Relaxed crystal structures

ScCo2Pt (I4/mmm), relaxed in r2SCAN:
{"group": "I4/mmm", "cell": {"a": 3.77, "c": 8.1}, "sites": [["Sc", "2a", 0, 0, 0], ["Co", "4d", 0, 0.5, 0.25], ["Pt", "2b", 0, 0, 0.5]]}

ScCo2Pt (R-3m), relaxed in r2SCAN:
{"group": "R-3m", "cell": {"a": 4.857, "c": 25.877}, "sites": [["Sc", "3a", 0, 0, 0], ["Sc", "6c", 0, 0, 0.1388], ["Pt", "3b", 0, 0, 0.5], ["Pt", "6c", 0, 0, 0.3336], ["Co", "18h", 0.5023, 0.4977, 0.0837]]}

ScCo2Pt (Pmmn), relaxed in r2SCAN:
{"group": "Pmmn", "origin": 2, "cell": {"a": 4.369, "b": 5.206, "c": 5.196}, "sites": [["Sc", "2a", 0.25, 0.25, 0.1065], ["Co", "4e", 0.25, 0.5072, 0.6278], ["Pt", "2b", 0.25, 0.75, 0.2034]]}

ScCo2Pt (P4mm), relaxed in r2SCAN:
{"group": "P4mm", "cell": {"a": 3.402, "c": 25.304}, "sites": [["Sc", "1a", 0, 0, 0], ["Sc", "1a", 0, 0, 0.1265], ["Sc", "1a", 0, 0, 0.2513], ["Sc", "1a", 0, 0, 0.3748], ["Sc", "1a", 0, 0, 0.4999], ["Pt", "1b", 0.5, 0.5, 0.069], ["Pt", "1b", 0.5, 0.5, 0.1926], ["Pt", "1b", 0.5, 0.5, 0.3136], ["Pt", "1b", 0.5, 0.5, 0.4327], ["Pt", "1b", 0.5, 0.5, 0.5457], ["Co", "2c", 0.5, 0, 0.6249], ["Co", "1a", 0, 0, 0.6952], ["Co", "1b", 0.5, 0.5, 0.6964], ["Co", "2c", 0.5, 0, 0.7678], ["Co", "1a", 0, 0, 0.839], ["Co", "1b", 0.5, 0.5, 0.838], ["Co", "2c", 0.5, 0, 0.9125]]}

ScCo2Pt (P4mm), relaxed in r2SCAN:
{"group": "P4mm", "cell": {"a": 3.442, "c": 29.101}, "sites": [["Co", "1b", 0.5, 0.5, 0], ["Sc", "1a", 0, 0, 0.03], ["Sc", "1a", 0, 0, 0.1379], ["Sc", "1a", 0, 0, 0.2436], ["Sc", "1a", 0, 0, 0.3487], ["Sc", "1a", 0, 0, 0.4537], ["Sc", "1a", 0, 0, 0.5584], ["Pt", "1b", 0.5, 0.5, 0.0907], ["Pt", "1b", 0.5, 0.5, 0.1933], ["Pt", "1b", 0.5, 0.5, 0.2968], ["Pt", "1b", 0.5, 0.5, 0.4005], ["Pt", "1b", 0.5, 0.5, 0.5038], ["Pt", "1b", 0.5, 0.5, 0.6099], ["Co", "1a", 0, 0, 0.643], ["Co", "2c", 0.5, 0, 0.6964], ["Co", "1a", 0, 0, 0.7588], ["Co", "1b", 0.5, 0.5, 0.7578], ["Co", "2c", 0.5, 0, 0.8199], ["Co", "1a", 0, 0, 0.8817], ["Co", "1b", 0.5, 0.5, 0.8811], ["Co", "2c", 0.5, 0, 0.9425]]}

ScCo2Pt (P4mm), relaxed in r2SCAN:
{"group": "P4mm", "cell": {"a": 3.428, "c": 73.619}, "sites": [["Sc", "1a", 0, 0, 0], ["Sc", "1a", 0, 0, 0.0432], ["Sc", "1a", 0, 0, 0.0857], ["Sc", "1a", 0, 0, 0.1277], ["Sc", "1a", 0, 0, 0.1693], ["Sc", "1a", 0, 0, 0.2109], ["Sc", "1a", 0, 0, 0.2523], ["Sc", "1a", 0, 0, 0.2937], ["Sc", "1a", 0, 0, 0.3352], ["Sc", "1a", 0, 0, 0.3765], ["Sc", "1a", 0, 0, 0.4179], ["Sc", "1a", 0, 0, 0.4593], ["Sc", "1a", 0, 0, 0.5008], ["Sc", "1a", 0, 0, 0.5424], ["Sc", "1a", 0, 0, 0.5849], ["Pt", "1b", 0.5, 0.5, 0.0237], ["Pt", "1b", 0.5, 0.5, 0.0659], ["Pt", "1b", 0.5, 0.5, 0.1074], ["Pt", "1b", 0.5, 0.5, 0.1488], ["Pt", "1b", 0.5, 0.5, 0.1903], ["Pt", "1b", 0.5, 0.5, 0.2317], ["Pt", "1b", 0.5, 0.5, 0.2731], ["Pt", "1b", 0.5, 0.5, 0.3145], ["Pt", "1b", 0.5, 0.5, 0.3559], ["Pt", "1b", 0.5, 0.5, 0.3973], ["Pt", "1b", 0.5, 0.5, 0.4386], ["Pt", "1b", 0.5, 0.5, 0.4799], ["Pt", "1b", 0.5, 0.5, 0.521], ["Pt", "1b", 0.5, 0.5, 0.5615], ["Pt", "1b", 0.5, 0.5, 0.5999], ["Co", "2c", 0.5, 0, 0.6268], ["Co", "1a", 0, 0, 0.6509], ["Co", "1b", 0.5, 0.5, 0.6511], ["Co", "2c", 0.5, 0, 0.6755], ["Co", "1a", 0, 0, 0.7001], ["Co", "1b", 0.5, 0.5, 0.7001], ["Co", "2c", 0.5, 0, 0.7246], ["Co", "1a", 0, 0, 0.7491], ["Co", "1b", 0.5, 0.5, 0.7492], ["Co", "2c", 0.5, 0, 0.7737], ["Co", "1a", 0, 0, 0.7982], ["Co", "1b", 0.5, 0.5, 0.7983], ["Co", "2c", 0.5, 0, 0.8228], ["Co", "1a", 0, 0, 0.8473], ["Co", "1b", 0.5, 0.5, 0.8473], ["Co", "2c", 0.5, 0, 0.8718], ["Co", "1a", 0, 0, 0.8963], ["Co", "1b", 0.5, 0.5, 0.8965], ["Co", "2c", 0.5, 0, 0.921], ["Co", "1a", 0, 0, 0.9452], ["Co", "1b", 0.5, 0.5, 0.9449], ["Co", "2c", 0.5, 0, 0.9702]]}

ScCo2Pt (Pm), relaxed in r2SCAN:
{"group": "Pm", "cell": {"a": 4.442, "b": 9.923, "c": 15.49, "beta": 89.97}, "sites": [["Sc", "1a", 0, 0, 0], ["Sc", "2c", 0.0174, 0.3328, 0.0035], ["Pt", "1b", 0.5178, 0.5, 0.0145], ["Pt", "2c", 0.5057, 0.1676, 0.0109], ["Sc", "1a", 0.5083, 0, 0.1553], ["Sc", "2c", 0.5137, 0.3326, 0.1569], ["Pt", "1b", 0.0171, 0.5, 0.1566], ["Pt", "2c", 0.0098, 0.1652, 0.1553], ["Sc", "1a", 0.0151, 0, 0.3077], ["Sc", "2c", 0.0087, 0.3337, 0.3082], ["Pt", "1b", 0.5066, 0.5, 0.3086], ["Pt", "2c", 0.5135, 0.1677, 0.3085], ["Sc", "1a", 0.5229, 0, 0.4605], ["Sc", "2c", 0.5001, 0.3342, 0.4629], ["Pt", "1b", -0.0087, 0.5, 0.4532], ["Pt", "2c", 0.0159, 0.1663, 0.452], ["Co", "1a", 0.2033, 0, 0.598], ["Co", "1b", 0.2674, 0.5, 0.6054], ["Co", "2c", 0.2503, 0.2433, 0.6076], ["Co", "2c", 0.7366, 0.1298, 0.6021], ["Co", "2c", 0.781, 0.3773, 0.6075], ["Co", "1a", 0.5744, 0, 0.7237], ["Co", "1b", 0.5805, 0.5, 0.7295], ["Co", "2c", 0.5823, 0.2507, 0.7304], ["Co", "2c", 0.0765, 0.1236, 0.7332], ["Co", "2c", 0.0858, 0.3748, 0.736], ["Co", "1a", 0.2969, 0, 0.8558], ["Co", "1b", 0.2079, 0.5, 0.8644], ["Co", "2c", 0.2576, 0.2427, 0.858], ["Co", "2c", 0.7656, 0.1302, 0.8574], ["Co", "2c", 0.7157, 0.3797, 0.8633]]}

ScCo2Pt (Fmmm), relaxed in r2SCAN:
{"group": "Fmmm", "cell": {"a": 7.699, "b": 7.734, "c": 55.126}, "sites": [["Sc", "8f", 0.25, 0.25, 0.25], ["Sc", "16j", 0.25, 0.25, 0.1141], ["Sc", "16m", 0, 0.2121, 0.2003], ["Sc", "16n", 0.2123, 0, 0.3372], ["Co", "4a", 0, 0, 0], ["Co", "4b", 0, 0, 0.5], ["Co", "8e", 0.25, 0.25, 0], ["Co", "8i", 0, 0, 0.0543], ["Co", "8i", 0, 0, 0.4483], ["Co", "16j", 0.25, 0.25, 0.0527], ["Co", "16m", 0, 0.2391, 0.4218], ["Co", "16m", 0, 0.2477, 0.0262], ["Co", "16n", 0.2426, 0, 0.4219], ["Co", "16n", 0.2478, 0, 0.0262], ["Pt", "8i", 0, 0, 0.1098], ["Pt", "8i", 0, 0, 0.243], ["Pt", "8i", 0, 0, 0.3849], ["Pt", "16m", 0, 0.2142, 0.1516], ["Pt", "16n", 0.1987, 0, 0.2875]]}
